Relaxed structures from a DFT study of V (Im-3m)

They can include metastable forms and reference structures, such as a clean host or a free molecule. Learned potentials proposed many of the starting structures, and made any amorphous part.

A crystal (V), relaxed in rev-vdW-DF2:
1
Lattice="-1.4879 1.4879 1.4879 1.4879 -1.4879 1.4879 1.4879 1.4879 -1.4879" pbc="T T T"
V 0 0 0

A crystal (V), relaxed in r2SCAN+rVV10:
1
Lattice="-1.4873 1.4873 1.4873 1.4873 -1.4873 1.4873 1.4873 1.4873 -1.4873" pbc="T T T"
V 0 0 0

A crystal (V), relaxed in optB88-vdW:
1
Lattice="-1.4922 1.4922 1.4922 1.4922 -1.4922 1.4922 1.4922 1.4922 -1.4922" pbc="T T T"
V 0 0 0

A crystal (V), relaxed in RPBE:
1
Lattice="-1.5103 1.5103 1.5103 1.5103 -1.5103 1.5103 1.5103 1.5103 -1.5103" pbc="T T T"
V 0 0 0
